Relaxed structures from a DFT study of these cases:
- N on O's site with added F near the interface of amorphous SiO2 on amorphous InGaZnO4 (model 2)
- N on O's site near the interface of amorphous SiO2 on amorphous InGaZnO4 (model 2)

They can include metastable forms and reference structures, such as a clean host or a free molecule. Learned potentials proposed many of the starting structures, and made any amorphous part.

A periodic cell (FGa20In20NO149Si35Zn20, charge +2), relaxed in r2SCAN:
246
Lattice="11 0 0 0 11 0 0 0 26.7144" pbc="T T T"
O 4.726 3.198 0.032
O 3.467 9.108 0.042
In 10.982 9.053 0.001
In 8.406 5.869 0.098
Zn 9.014 1.202 0.246
O 6.988 1.517 0.217
Zn 10.733 3.554 0.623
O 7.211 4.028 0.588
O 6.64 6.951 0.711
Zn 5.863 0.193 0.896
O 6.775 9.516 0.882
O 9.741 10.565 0.964
Ga 2.531 10.533 1.077
Zn 2.684 7.603 1.196
O 9.723 7.814 1.232
O 3.951 6.292 1.732
O 4.224 0.048 1.764
O 9.57 2.446 1.833
Zn 2.364 2.567 1.751
O 1.476 9.175 1.819
O 1.037 4.101 2.031
O 9.088 5.38 2.096
O 1.625 0.857 2.16
In 8.493 9.257 2.204
Zn 10.735 6.616 2.318
Zn 10.583 0.736 2.426
In 7.913 3.505 2.576
In 5.732 6.706 2.597
O 1.486 6.856 2.997
O 3.493 3.329 3.061
In 2.835 5.27 3.194
O 6.637 2.072 3.383
O 7.482 7.698 3.43
Ga 4.593 10.298 3.434
O 8.982 10.834 3.509
Ga 1.701 8.617 3.634
O 6.78 5.135 3.683
O 3.603 8.775 3.733
In 0.067 3.596 3.788
Ga 8.52 6.055 3.823
O 6.387 10.238 3.785
Zn 4.856 2.431 4.039
Zn 1.953 0.844 4.226
Ga 7.436 0.703 4.341
O 0.195 1.64 4.291
O 9.171 4.133 4.405
O 10.079 6.832 4.412
O 3.891 0.652 4.478
O 4.468 6.282 4.483
O 0.975 10.023 4.637
Zn 10.105 0.097 5.147
O 1.571 4.663 5.097
Zn 6.934 8.733 5.105
Ga 5.783 5.208 5.364
Ga 3.787 7.736 5.507
O 8.633 1.378 5.625
O 4.643 3.669 5.649
O 1.886 7.808 5.589
In 0.329 6.376 6.019
O 5.067 9.049 6.019
Ga 2.819 3.631 6.114
O 8.383 9.616 6.061
O 6.74 6.865 6.169
O 6.162 1.053 6.304
O 2.424 1.814 6.296
In 8.983 3.305 6.367
In 4.324 0.11 6.494
O 7.058 4.354 6.504
Ga 1.165 9.519 6.468
O 0.012 10.988 6.947
O 9.592 5.429 7.068
O 4.081 6.688 7.165
Zn 7.845 0.495 7.252
Ga 0.887 1.55 7.344
Zn 6.096 2.788 7.262
O 10.87 3.072 7.294
O 2.745 9.914 7.312
Ga 7.823 5.947 7.353
Zn 5.641 7.837 7.538
O 10.962 8.351 7.453
Ga 9.185 8.964 7.525
O 2.878 4.072 7.904
O 8.042 2.391 8.146
O 1.139 6.118 8.143
Zn 10.879 4.614 8.447
Ga 3.006 5.875 8.382
O 8.394 7.589 8.5
O 4.467 0.638 8.618
O 8.524 10.303 8.703
Zn 3.368 2.396 8.833
O 1.623 1.522 9.037
O 5.387 3.12 9.073
O 7.177 5.558 9.089
O 5.554 8.832 9.114
Ga 0.745 7.809 9.193
In 3.621 9.709 9.181
O 2.682 7.69 9.621
Ga 8.623 2.789 9.828
Zn 10.088 10.743 9.828
Ga 5.79 4.707 9.891
Ga 8.766 6.338 9.947
O 9.528 4.502 10.042
O 0.648 9.575 9.965
O 3.996 5.44 10.09
In 7.32 9.145 10.144
O 10.023 1.653 10.21
O 10.578 6.904 10.322
In 5.429 1.3 10.388
Ga 0.755 2.191 10.496
O 1.345 3.927 10.864
O 3.629 2.372 11
O 7.341 2.171 11.07
O 3.591 10.606 11.084
Zn 0.102 5.3 11.318
Ga 3.537 7.107 11.253
Ga 3.184 4.198 11.357
O 8.044 7.378 11.362
O 8.986 10.031 11.38
O 6.311 10.608 11.406
O 6.312 4.798 11.63
In 1.607 10.152 11.732
O 5.245 7.645 11.83
O 1.111 1.195 11.975
O 2.589 5.822 12.327
O 2.743 8.443 12.396
In 7.964 0.659 12.452
In 4.707 9.549 12.525
In 9.385 8.493 12.726
O 10.22 3.321 12.771
Zn 6.181 3.395 12.926
In 6.714 6.411 12.851
F 10.72 6.49 12.925
O 4.136 3.734 13.009
In 2.731 1.873 13.076
Zn 1.464 7.34 13.389
O 0.328 9.123 13.39
N 9.364 2.825 13.466
O 6.321 1.611 13.626
O 2.193 10.882 13.87
O 7.526 4.534 14.04
O 8.536 10.378 14.02
O 8.222 7.357 14.078
In 3.394 5.189 14.281
O 5.21 10.335 14.293
O 5.211 6.406 14.444
Si 1.008 10.093 14.607
O 2.124 3.277 14.667
Si 5.476 0.815 14.785
Si 8.662 3.801 14.905
O 4.03 1.632 14.962
O 2.129 6.646 15.129
O 10.806 10.965 15.229
Si 9.299 10.393 15.453
Si 8.146 7.724 15.679
O 8.078 2.616 15.798
Si 3.111 2.707 15.816
O 9.738 4.634 15.806
Si 5.283 7.317 15.813
O 4.029 8.322 15.833
O 1.523 9.106 15.768
O 6.619 8.202 15.92
O 9.299 8.83 15.92
Si 2.504 7.892 16.146
O 4.074 4.014 16.176
O 6.144 0.939 16.25
O 8.635 0.221 16.645
O 8.342 6.52 16.718
Si 7.592 1.424 16.779
O 5.123 6.263 17.034
O 2.409 2.062 17.068
Si 9.384 5.4 17.242
Si 4.806 4.755 17.478
O 2.39 7.521 17.688
O 6.143 3.989 17.857
O 10.527 6.125 18.13
O 8.688 4.337 18.218
O 0.423 0.795 18.272
O 7.577 1.93 18.3
Si 1.719 1.772 18.502
Si 7.421 3.485 18.725
O 3.739 4.678 18.66
O 1.243 3.157 19.174
Si 2.497 7.867 19.269
O 9.802 9.726 19.265
O 2.841 1.02 19.399
Si 10.717 0.053 19.542
O 2.967 9.38 19.546
Si 10.784 6.497 19.723
O 1.048 7.49 19.851
O 3.58 6.928 19.983
Si 3.766 5.345 20.153
O 7.263 3.653 20.298
Si 2.55 10.726 20.348
O 9.798 1.119 20.355
O 9.59 7.371 20.403
O 0.045 5.089 20.499
O 0.952 10.658 20.529
Si 1.166 3.914 20.613
Si 9.223 8.944 20.612
O 5.203 5.171 20.8
O 2.582 4.624 20.963
O 7.636 9.028 20.97
Si 6.397 4.346 21.479
O 0.928 2.773 21.734
Si 9.332 0.555 21.814
O 9.798 9.947 21.817
O 3.247 10.924 21.774
O 7.713 0.517 21.911
Si 7.154 10 22.21
O 5.732 3.153 22.326
O 7.269 5.378 22.323
O 5.558 9.904 22.251
Si 4.319 10.661 22.949
O 10.004 1.469 22.958
Si 0.425 2.231 23.169
O 8.735 7.386 23.342
O 9.589 4.99 23.408
Si 8.214 5.853 23.542
O 4.875 1.024 23.622
Si 5.247 2.586 23.732
O 7.76 9.707 23.692
O 1.356 1.212 24.045
O 3.67 9.773 24.127
O 0.447 3.476 24.184
O 3.888 3.333 24.258
O 0.925 5.994 24.295
Si 8.809 8.654 24.351
Si 10.754 4.886 24.494
O 6.42 2.877 24.822
O 3.234 7.267 24.836
O 10.253 9.157 24.792
O 7.538 5.635 24.963
Si 3.936 8.668 25.274
Si 2.029 6.352 25.419
O 5.544 8.456 25.395
Si 1.162 1.281 25.667
Si 3.421 3.517 25.787
O 8.112 8.19 25.775
O 2.688 4.939 25.995
O 10.217 4.914 26.049
O 10.753 1.874 26.202
O 2.351 2.34 26.307
O 1.459 10.814 26.276
Si 6.345 2.971 26.44
Si 6.679 8.294 26.51
O 1.285 7.169 26.606

A periodic cell (FGa20In20NO149Si35Zn20, charge +4), relaxed in r2SCAN:
246
Lattice="11 0 0 0 11 0 0 0 26.7144" pbc="T T T"
O 4.715 3.21 0.013
In 10.983 9.04 0.031
In 8.387 5.878 0.113
O 3.456 9.075 0.072
Zn 9.004 1.201 0.227
O 6.981 1.529 0.21
Zn 10.718 3.556 0.582
O 7.199 4.031 0.589
O 6.619 6.951 0.732
Zn 5.843 0.213 0.881
O 6.723 9.517 0.901
O 9.719 10.57 1.013
Ga 2.527 10.503 1.075
Zn 2.661 7.56 1.177
O 9.69 7.818 1.249
Zn 2.343 2.526 1.701
O 3.899 6.229 1.723
O 4.212 0.035 1.771
O 1.454 9.149 1.816
O 9.578 2.441 1.854
O 1.032 4.068 1.998
O 9.081 5.359 2.1
O 1.607 0.821 2.178
In 8.418 9.214 2.218
Zn 10.686 6.609 2.336
Zn 10.544 0.69 2.454
In 7.87 3.455 2.558
In 5.679 6.649 2.585
O 1.437 6.821 3.01
O 3.406 3.247 3.1
In 2.77 5.21 3.166
O 6.609 2.016 3.393
O 7.428 7.642 3.435
Ga 4.58 10.23 3.414
O 8.958 10.779 3.522
O 6.737 5.071 3.648
Ga 1.679 8.581 3.619
In 10.994 3.522 3.698
O 3.579 8.711 3.73
Ga 8.471 6.005 3.812
O 6.371 10.17 3.801
Zn 4.813 2.357 4.006
O 0.132 1.561 4.243
Zn 1.931 0.812 4.255
Ga 7.364 0.656 4.398
O 9.132 4.072 4.386
O 10.005 6.82 4.419
O 3.876 0.574 4.479
O 4.415 6.188 4.473
O 0.957 9.964 4.65
O 1.494 4.595 5.077
Zn 6.915 8.658 5.117
Zn 10.075 10.98 5.157
Ga 5.748 5.108 5.326
Ga 3.752 7.643 5.494
O 8.632 1.273 5.642
O 1.851 7.73 5.607
O 4.603 3.576 5.652
In 0.285 6.307 5.969
O 5.043 8.943 6.016
Ga 2.758 3.549 6.057
O 6.699 6.751 6.132
O 8.353 9.547 6.113
O 2.328 1.736 6.232
O 6.176 0.946 6.261
In 8.973 3.202 6.334
O 7.056 4.241 6.437
Ga 1.155 9.428 6.476
In 4.335 10.989 6.466
O 10.968 10.879 6.944
O 9.616 5.304 7.008
Zn 6.074 2.7 7.205
O 4.021 6.607 7.168
Zn 7.842 0.385 7.283
O 10.803 2.92 7.338
Ga 7.833 5.839 7.266
O 2.721 9.868 7.319
Ga 0.852 1.429 7.351
Zn 5.62 7.707 7.514
O 10.967 8.278 7.503
Ga 9.183 8.881 7.565
O 2.75 3.979 7.858
O 8.019 2.276 8.159
O 1.094 6.058 8.311
Zn 10.921 4.497 8.371
Ga 2.955 5.765 8.363
O 8.433 7.406 8.398
O 4.455 0.58 8.567
Zn 3.318 2.332 8.791
O 8.471 10.163 8.788
O 1.591 1.412 9.044
O 5.334 3.077 8.99
O 7.168 5.395 8.999
O 5.54 8.733 9.064
Ga 0.732 7.784 9.244
In 3.647 9.652 9.172
O 2.644 7.741 9.681
Ga 8.617 2.738 9.815
Ga 5.733 4.659 9.817
Ga 8.709 6.2 9.848
O 9.555 4.46 10.008
O 3.944 5.408 10.031
Zn 9.936 10.698 9.979
O 0.463 9.499 10.087
In 7.193 9.044 10.227
In 5.398 1.297 10.315
O 9.99 1.615 10.348
Ga 0.776 2.081 10.527
O 10.524 6.961 10.492
O 3.607 2.335 10.914
O 1.333 3.828 10.94
O 7.302 2.19 11.081
O 3.572 10.544 11.077
Zn 0.16 5.262 11.186
Ga 3.579 7.085 11.246
O 7.989 7.24 11.212
Ga 3.201 4.137 11.36
O 6.207 10.609 11.361
O 8.848 9.886 11.545
O 6.152 4.829 11.58
In 1.618 10.076 11.705
O 5.276 7.736 11.805
O 1.151 1.122 12.031
O 2.702 5.753 12.336
In 9.688 8.121 12.312
In 7.785 0.56 12.401
O 2.768 8.361 12.431
In 4.601 9.567 12.657
Zn 6.234 3.366 12.784
In 6.719 6.449 12.779
O 4.136 3.571 12.998
F 10.87 6.278 12.973
In 2.812 1.774 13.1
O 0.383 9.077 13.363
O 10.788 3.1 13.502
Zn 1.573 7.24 13.473
O 6.314 1.667 13.639
N 9.68 2.989 13.742
O 7.715 4.686 13.776
O 2.429 10.712 13.809
O 9.079 0.872 13.938
O 8.333 7.506 13.852
In 3.459 5.053 14.29
O 5.486 10.34 14.297
O 5.268 6.281 14.383
Si 1.172 9.994 14.556
O 2.184 3.118 14.69
Si 5.616 0.827 14.868
Si 8.563 4.11 14.978
O 4.134 1.525 15.138
O 0.163 0.046 15.216
O 2.21 6.502 15.194
Si 9.551 0.047 15.255
O 8.93 9.557 15.259
Si 8.243 8.106 15.375
Si 5.368 7.209 15.742
O 6.676 8.121 15.743
O 1.598 8.961 15.705
O 7.796 2.989 15.762
O 4.106 8.209 15.77
Si 3.15 2.614 15.889
O 9.637 4.906 15.855
O 4.046 3.987 16.203
Si 2.594 7.787 16.172
O 6.432 0.915 16.273
O 8.933 7.235 16.537
O 9.069 0.81 16.579
Si 7.756 1.706 16.782
O 5.283 6.167 16.977
O 2.413 2.051 17.151
Si 9.331 5.829 17.228
Si 4.721 4.756 17.521
O 2.505 7.542 17.734
O 8.17 5.008 17.991
O 5.882 3.829 18.073
O 0.423 0.809 18.337
O 7.857 2.303 18.262
O 10.513 6.125 18.259
Si 1.699 1.8 18.581
O 3.584 4.9 18.62
Si 7.371 3.785 18.713
O 1.214 3.203 19.211
Si 2.518 7.926 19.321
O 9.777 9.742 19.317
O 2.815 1.084 19.507
Si 10.702 0.066 19.596
O 2.968 9.448 19.559
Si 10.804 6.542 19.83
O 1.048 7.562 19.852
O 3.556 7.008 20.126
Si 3.735 5.415 20.173
O 7.418 3.897 20.302
O 9.777 1.135 20.397
Si 2.526 10.759 20.409
O 9.607 7.401 20.511
O 0.088 5.144 20.606
O 0.93 10.658 20.585
Si 1.182 3.94 20.663
O 5.212 5.174 20.696
Si 9.211 8.971 20.676
O 2.616 4.619 21.002
O 7.619 9.037 21.017
Si 6.425 4.46 21.463
O 0.927 2.785 21.763
O 3.209 10.929 21.841
O 7.677 0.536 21.945
Si 9.297 0.584 21.852
O 9.769 9.978 21.88
Si 7.121 10.018 22.24
O 5.804 3.234 22.304
O 7.187 5.545 22.349
O 5.527 9.9 22.279
O 9.967 1.501 22.994
Si 4.316 10.697 22.98
Si 0.398 2.244 23.185
O 9.516 4.995 23.418
O 8.777 7.43 23.41
O 4.915 1.078 23.577
Si 8.183 5.919 23.557
Si 5.281 2.638 23.689
O 7.711 9.73 23.735
O 1.336 1.222 24.052
O 3.908 3.362 24.228
O 0.405 3.489 24.205
O 3.687 9.857 24.209
O 0.867 6.015 24.279
Si 8.782 8.712 24.398
Si 10.704 4.899 24.485
O 6.437 2.916 24.808
O 3.176 7.309 24.805
O 10.212 9.26 24.855
O 7.498 5.693 24.981
Si 3.915 8.678 25.28
Si 1.992 6.363 25.384
O 5.516 8.421 25.404
Si 1.157 1.275 25.667
Si 3.416 3.533 25.75
O 8.093 8.22 25.817
O 2.667 4.951 25.948
O 10.176 4.928 26.047
O 10.747 1.859 26.221
O 2.347 2.348 26.295
O 1.452 10.812 26.29
Si 6.334 2.986 26.42
Si 6.643 8.292 26.524
O 1.252 7.161 26.596

A periodic cell (FGa20In20NO149Si35Zn20, charge +4), relaxed in r2SCAN:
246
Lattice="11 0 0 0 11 0 0 0 26.7144" pbc="T T T"
O 3.439 9.062 0.019
In 8.338 5.841 0.066
Zn 8.979 1.142 0.202
O 6.957 1.481 0.177
Zn 10.711 3.518 0.528
O 7.17 3.986 0.55
O 6.559 6.912 0.69
Zn 5.81 0.175 0.868
O 6.683 9.477 0.863
O 9.677 10.508 0.95
Zn 2.661 7.568 1.086
Ga 2.489 10.463 1.054
O 9.64 7.769 1.167
Zn 2.365 2.462 1.683
O 3.804 6.23 1.721
O 1.451 9.056 1.793
O 4.178 10.982 1.752
O 9.58 2.418 1.853
O 1.031 4.023 1.946
O 9.022 5.331 2.047
O 1.576 0.77 2.141
In 8.394 9.184 2.17
Zn 10.634 6.599 2.263
Zn 10.529 0.602 2.405
In 7.841 3.438 2.519
In 5.598 6.651 2.558
O 3.453 3.239 3.024
In 2.708 5.157 3.133
O 1.27 6.729 3.231
O 6.6 1.991 3.356
O 7.318 7.646 3.373
Ga 4.539 10.205 3.413
O 8.921 10.718 3.502
In 10.924 3.38 3.571
O 6.682 5.054 3.611
Ga 1.659 8.543 3.598
Ga 8.371 6.015 3.721
O 3.545 8.671 3.726
O 6.324 10.161 3.797
Zn 4.81 2.337 3.992
Zn 1.894 0.733 4.213
Ga 7.382 0.619 4.325
O 0.131 1.498 4.277
O 9.14 4.084 4.336
O 9.806 6.964 4.317
O 3.83 0.567 4.45
O 4.369 6.164 4.472
O 0.944 9.89 4.659
O 1.48 4.493 4.998
Zn 6.893 8.654 5.099
Zn 10.052 10.95 5.14
Ga 5.73 5.108 5.312
In 0.256 6.237 5.537
Ga 3.725 7.617 5.512
O 8.593 1.261 5.606
O 4.596 3.567 5.641
O 1.827 7.666 5.692
Ga 2.752 3.511 6.034
O 5.002 8.939 6.006
O 6.671 6.747 6.125
O 8.331 9.525 6.123
O 6.125 0.947 6.28
O 2.37 1.705 6.311
In 8.967 3.186 6.274
O 7.072 4.25 6.409
In 4.276 0.02 6.452
Ga 1.136 9.382 6.507
O 9.677 5.348 6.87
O 10.956 10.861 6.944
Zn 7.804 0.358 7.237
Zn 6.073 2.707 7.188
Ga 7.864 5.846 7.224
O 4 6.614 7.208
O 10.772 2.909 7.313
O 2.702 9.878 7.326
Ga 0.832 1.416 7.353
Zn 5.608 7.729 7.508
O 10.98 8.268 7.581
Ga 9.202 8.869 7.558
O 2.661 4.008 7.816
O 7.993 2.276 8.129
Zn 10.981 4.562 8.194
Ga 2.926 5.756 8.376
O 8.431 7.38 8.36
O 4.41 0.628 8.574
Zn 3.267 2.365 8.773
O 1.125 5.991 8.791
O 8.466 10.159 8.77
O 5.277 3.128 8.952
O 7.163 5.382 8.991
O 1.532 1.486 9.078
O 5.537 8.77 9.057
In 3.651 9.715 9.176
Ga 0.721 7.829 9.302
O 2.645 7.897 9.748
Ga 8.613 2.808 9.751
Ga 5.693 4.702 9.791
Ga 8.698 6.224 9.833
O 9.56 4.502 9.926
Zn 9.924 10.723 9.944
O 3.914 5.45 10.025
O 0.45 9.555 10.092
In 7.189 9.091 10.215
In 5.408 1.351 10.27
O 9.915 1.637 10.377
O 10.457 7.042 10.549
Ga 0.698 2.118 10.57
O 7.277 2.301 11.046
O 3.652 2.404 10.954
Zn 0.204 5.314 10.984
O 1.314 3.816 11.102
O 3.576 10.637 11.11
Ga 3.586 7.166 11.229
O 7.951 7.259 11.194
O 6.235 10.69 11.331
Ga 3.176 4.192 11.392
O 8.842 9.887 11.527
O 5.976 4.877 11.609
In 1.621 10.084 11.686
O 5.279 7.808 11.797
O 1.102 1.107 12.032
In 7.865 0.642 12.311
O 2.758 5.835 12.34
In 9.673 8.135 12.321
O 2.795 8.421 12.473
In 4.625 9.644 12.643
Zn 6.249 3.356 12.67
In 6.707 6.507 12.723
In 2.81 1.748 12.989
F 10.879 6.365 13.004
O 3.983 3.584 13.112
Zn 1.554 7.287 13.443
O 0.387 9.135 13.36
O 6.304 1.714 13.578
O 7.79 4.711 13.635
O 2.463 10.761 13.829
O 9.06 0.935 13.888
O 8.297 7.525 13.888
In 3.574 5.231 14.253
O 5.536 10.365 14.295
O 5.366 6.365 14.415
Si 1.187 10.045 14.535
Si 5.667 0.866 14.817
O 2.05 2.899 14.773
Si 8.448 4.328 14.988
O 4.19 1.548 15.136
O 0.17 0.11 15.177
Si 9.544 0.102 15.151
O 2.229 6.549 15.183
O 8.948 9.605 15.224
N 0.27 2.735 15.319
Si 8.24 8.184 15.386
O 7.909 3.037 15.657
O 1.595 9.018 15.704
O 9.589 5.066 15.806
Si 5.388 7.299 15.779
O 6.69 8.207 15.836
O 4.107 8.269 15.772
Si 3.215 2.583 15.898
O 3.992 4.039 16.139
O 6.49 0.994 16.217
Si 2.59 7.842 16.159
O 0.144 2.861 16.403
O 9.123 0.857 16.52
O 8.95 7.363 16.584
Si 7.822 1.761 16.706
O 5.24 6.21 16.973
O 2.531 2.069 17.211
Si 9.307 5.944 17.239
Si 4.688 4.783 17.48
O 2.492 7.562 17.716
O 8.12 5.098 17.933
O 5.877 3.846 17.968
O 7.919 2.398 18.167
O 0.49 0.818 18.313
O 10.522 6.115 18.25
Si 1.77 1.795 18.62
O 3.563 4.877 18.594
Si 7.353 3.838 18.65
O 1.244 3.197 19.211
Si 2.529 7.92 19.307
O 9.805 9.737 19.256
O 2.868 1.075 19.546
Si 10.72 0.064 19.552
O 2.976 9.44 19.557
Si 10.813 6.533 19.829
O 1.071 7.532 19.859
Si 3.728 5.403 20.148
O 3.586 6.998 20.081
O 7.396 3.899 20.236
O 9.777 1.133 20.33
Si 2.534 10.739 20.42
O 9.608 7.404 20.466
O 0.072 5.124 20.59
Si 9.211 8.976 20.616
O 0.934 10.66 20.555
Si 1.179 3.934 20.667
O 5.202 5.132 20.651
O 7.617 9.038 20.934
O 2.603 4.638 20.994
Si 6.412 4.425 21.43
O 0.932 2.766 21.749
Si 9.279 0.584 21.786
O 9.764 9.984 21.813
O 7.661 0.525 21.863
O 3.187 10.907 21.855
O 5.517 9.877 22.207
Si 7.112 10.004 22.172
O 5.797 3.188 22.257
O 7.167 5.508 22.311
O 9.938 1.502 22.931
Si 4.326 10.661 22.958
Si 0.375 2.218 23.163
O 8.729 7.403 23.348
O 9.493 4.971 23.379
Si 8.153 5.891 23.531
O 4.937 1.032 23.553
Si 5.28 2.6 23.654
O 7.702 9.719 23.661
O 1.292 1.177 24.022
O 3.893 3.308 24.18
O 0.379 3.46 24.179
O 0.842 5.98 24.242
O 3.681 9.815 24.165
Si 8.75 8.681 24.341
Si 10.672 4.871 24.453
O 6.43 2.883 24.771
O 3.143 7.272 24.777
O 10.188 9.213 24.775
O 7.464 5.663 24.943
Si 3.896 8.637 25.238
Si 1.965 6.315 25.353
O 5.49 8.374 25.353
Si 1.124 1.225 25.641
Si 3.393 3.477 25.703
O 8.053 8.207 25.762
O 2.649 4.899 25.897
O 10.147 4.895 26.013
O 10.716 1.817 26.189
O 2.325 2.292 26.249
O 1.413 10.758 26.26
Si 6.314 2.937 26.384
Si 6.611 8.255 26.484
O 1.224 7.103 26.573
O 4.691 3.155 26.678
In 10.916 9.007 26.673

A periodic cell (FGa20In20NO149Si35Zn20, charge +4), relaxed in r2SCAN:
246
Lattice="11 0 0 0 11 0 0 0 26.7144" pbc="T T T"
O 4.696 3.221 0.009
In 10.973 9.054 0.032
In 8.359 5.876 0.093
O 3.442 9.087 0.069
Zn 8.985 1.218 0.216
O 6.962 1.537 0.198
Zn 10.697 3.57 0.578
O 7.18 4.038 0.58
O 6.6 6.957 0.722
Zn 5.828 0.221 0.873
O 6.717 9.528 0.891
O 9.706 10.591 1.013
Ga 2.515 10.518 1.07
Zn 2.645 7.575 1.18
O 9.681 7.847 1.258
Zn 2.319 2.542 1.692
O 3.888 6.24 1.712
O 4.199 0.048 1.767
O 9.554 2.45 1.837
O 1.438 9.17 1.814
O 1.01 4.08 1.994
O 9.065 5.376 2.084
O 1.594 0.836 2.179
In 8.399 9.229 2.222
Zn 10.672 6.618 2.327
Zn 10.522 0.711 2.453
In 7.855 3.466 2.552
In 5.667 6.657 2.579
O 1.43 6.839 2.981
O 3.389 3.259 3.084
In 2.759 5.225 3.159
O 6.59 2.028 3.386
O 7.417 7.65 3.429
Ga 4.569 10.239 3.408
O 8.95 10.8 3.513
O 6.726 5.081 3.638
Ga 1.661 8.594 3.618
In 10.991 3.547 3.711
O 3.564 8.723 3.719
Ga 8.461 6.014 3.805
O 6.364 10.18 3.785
Zn 4.792 2.368 3.994
O 0.11 1.573 4.221
Zn 1.916 0.83 4.261
Ga 7.336 0.674 4.406
O 9.116 4.08 4.373
O 10.004 6.814 4.409
O 3.865 0.582 4.475
O 4.404 6.2 4.46
O 0.936 9.981 4.643
O 1.485 4.617 5.064
Zn 6.906 8.665 5.111
Zn 10.052 10.973 5.157
Ga 5.734 5.119 5.317
Ga 3.736 7.655 5.482
O 8.625 1.284 5.633
O 4.586 3.586 5.634
O 1.834 7.746 5.584
Ga 2.743 3.567 6.05
In 0.269 6.326 5.989
O 5.035 8.951 5.998
O 6.686 6.761 6.125
O 8.364 9.549 6.081
O 6.176 0.951 6.239
O 2.295 1.757 6.195
In 8.96 3.219 6.327
O 7.038 4.251 6.425
Ga 1.139 9.441 6.471
In 4.334 10.99 6.461
O 10.955 10.896 6.933
O 9.59 5.316 7.008
O 4.002 6.615 7.147
Zn 6.065 2.707 7.194
Zn 7.84 0.406 7.283
Ga 0.836 1.45 7.338
O 10.798 2.947 7.313
Ga 7.811 5.848 7.268
O 2.712 9.872 7.302
Zn 5.6 7.71 7.504
O 10.948 8.286 7.488
Ga 9.164 8.887 7.555
O 2.744 3.995 7.846
O 8.01 2.292 8.136
O 1.072 6.068 8.269
Zn 10.895 4.506 8.384
Ga 2.938 5.786 8.356
O 8.411 7.421 8.401
O 4.448 0.585 8.549
Zn 3.314 2.35 8.785
O 8.45 10.174 8.764
O 1.588 1.427 9.019
O 5.325 3.08 8.971
O 7.151 5.406 8.996
O 5.52 8.739 9.048
Ga 0.709 7.777 9.243
In 3.626 9.659 9.163
O 2.63 7.729 9.657
Ga 8.603 2.73 9.804
Ga 5.715 4.659 9.807
Ga 8.699 6.205 9.849
O 9.534 4.455 10.001
O 3.927 5.413 10.017
Zn 9.921 10.686 9.967
O 0.468 9.506 10.054
In 7.176 9.03 10.215
In 5.379 1.3 10.312
O 9.986 1.607 10.304
Ga 0.765 2.086 10.505
O 10.508 6.947 10.487
O 3.592 2.351 10.888
O 1.304 3.835 10.93
O 7.291 2.175 11.05
O 3.557 10.556 11.06
Zn 0.096 5.235 11.245
Ga 3.568 7.091 11.233
O 7.971 7.228 11.219
Ga 3.171 4.147 11.346
O 6.185 10.599 11.342
O 8.827 9.859 11.505
O 6.12 4.829 11.569
In 1.601 10.085 11.69
O 5.265 7.744 11.79
O 1.142 1.131 12.007
O 2.672 5.769 12.317
In 9.649 8.122 12.341
In 7.755 0.545 12.385
O 2.763 8.374 12.41
In 4.589 9.579 12.648
Zn 6.219 3.393 12.793
In 6.691 6.442 12.778
O 4.088 3.581 12.984
F 10.852 6.308 12.984
In 2.787 1.785 13.095
O 0.372 9.081 13.332
Zn 1.564 7.267 13.458
O 6.244 1.682 13.577
N 10.149 3.589 13.761
O 7.658 4.679 13.778
O 2.404 10.719 13.793
O 8.997 0.791 13.918
O 8.323 7.43 13.879
O 10.726 2.623 13.951
In 3.418 5.067 14.274
O 5.455 10.368 14.295
O 5.213 6.296 14.361
Si 1.143 10.004 14.538
O 2.144 3.146 14.687
Si 5.585 0.868 14.836
Si 8.647 4.199 14.916
O 4.089 1.543 15.115
O 0.127 0.047 15.183
O 2.169 6.51 15.184
O 8.969 9.477 15.21
Si 9.509 10.998 15.206
Si 8.201 8.088 15.38
O 8.069 2.946 15.665
Si 5.327 7.224 15.717
O 6.619 8.157 15.673
O 1.561 8.968 15.688
O 4.061 8.216 15.772
Si 3.12 2.636 15.878
O 9.612 5.07 15.851
O 6.419 1.046 16.215
O 4.028 4.003 16.181
Si 2.549 7.793 16.166
O 9.021 0.677 16.579
O 8.8 7.297 16.644
Si 7.815 1.716 16.711
O 5.28 6.179 16.954
O 2.39 2.075 17.144
Si 9.288 5.896 17.269
Si 4.723 4.764 17.493
O 2.45 7.553 17.729
O 5.891 3.829 18.02
O 8.174 5.016 18.024
O 7.89 2.323 18.191
O 0.399 0.836 18.334
O 10.492 6.189 18.277
Si 1.68 1.822 18.575
O 3.592 4.902 18.6
Si 7.368 3.771 18.688
O 1.2 3.226 19.207
Si 2.505 7.942 19.315
O 9.764 9.759 19.326
O 2.798 1.103 19.498
O 2.951 9.466 19.549
Si 10.682 0.089 19.592
Si 10.795 6.572 19.85
O 1.052 7.575 19.889
Si 3.736 5.431 20.147
O 3.568 7.024 20.088
O 7.381 3.842 20.281
O 9.755 1.155 20.398
Si 2.508 10.777 20.398
O 9.603 7.428 20.543
O 0.072 5.162 20.609
O 0.912 10.683 20.58
Si 1.174 3.965 20.656
O 5.21 5.183 20.677
Si 9.201 8.996 20.687
O 2.608 4.65 20.981
O 7.608 9.062 21.025
Si 6.412 4.446 21.44
O 0.929 2.81 21.762
O 3.195 10.941 21.831
Si 9.284 0.609 21.856
O 9.756 10.005 21.892
O 7.664 0.558 21.965
Si 7.108 10.038 22.248
O 5.771 3.24 22.296
O 7.198 5.525 22.315
O 5.515 9.92 22.286
O 9.959 1.533 22.991
Si 4.295 10.71 22.977
Si 0.395 2.266 23.18
O 9.514 5.005 23.41
O 8.754 7.435 23.401
Si 8.172 5.917 23.534
O 4.882 1.091 23.584
Si 5.254 2.651 23.684
O 7.696 9.738 23.744
O 1.325 1.237 24.047
O 3.884 3.381 24.226
O 0.406 3.507 24.207
O 3.663 9.865 24.203
O 0.855 6.035 24.278
Si 8.766 8.712 24.395
Si 10.698 4.914 24.481
O 6.413 2.928 24.8
O 3.168 7.318 24.808
O 10.196 9.26 24.855
O 7.477 5.688 24.955
Si 3.901 8.691 25.277
Si 1.979 6.378 25.385
O 5.503 8.441 25.399
Si 1.14 1.29 25.661
Si 3.397 3.548 25.748
O 8.081 8.208 25.812
O 10.16 4.943 26.041
O 2.647 4.964 25.952
O 10.729 1.873 26.213
O 2.329 2.361 26.293
O 1.435 10.827 26.288
Si 6.313 2.994 26.411
Si 6.631 8.301 26.518
O 1.238 7.178 26.594
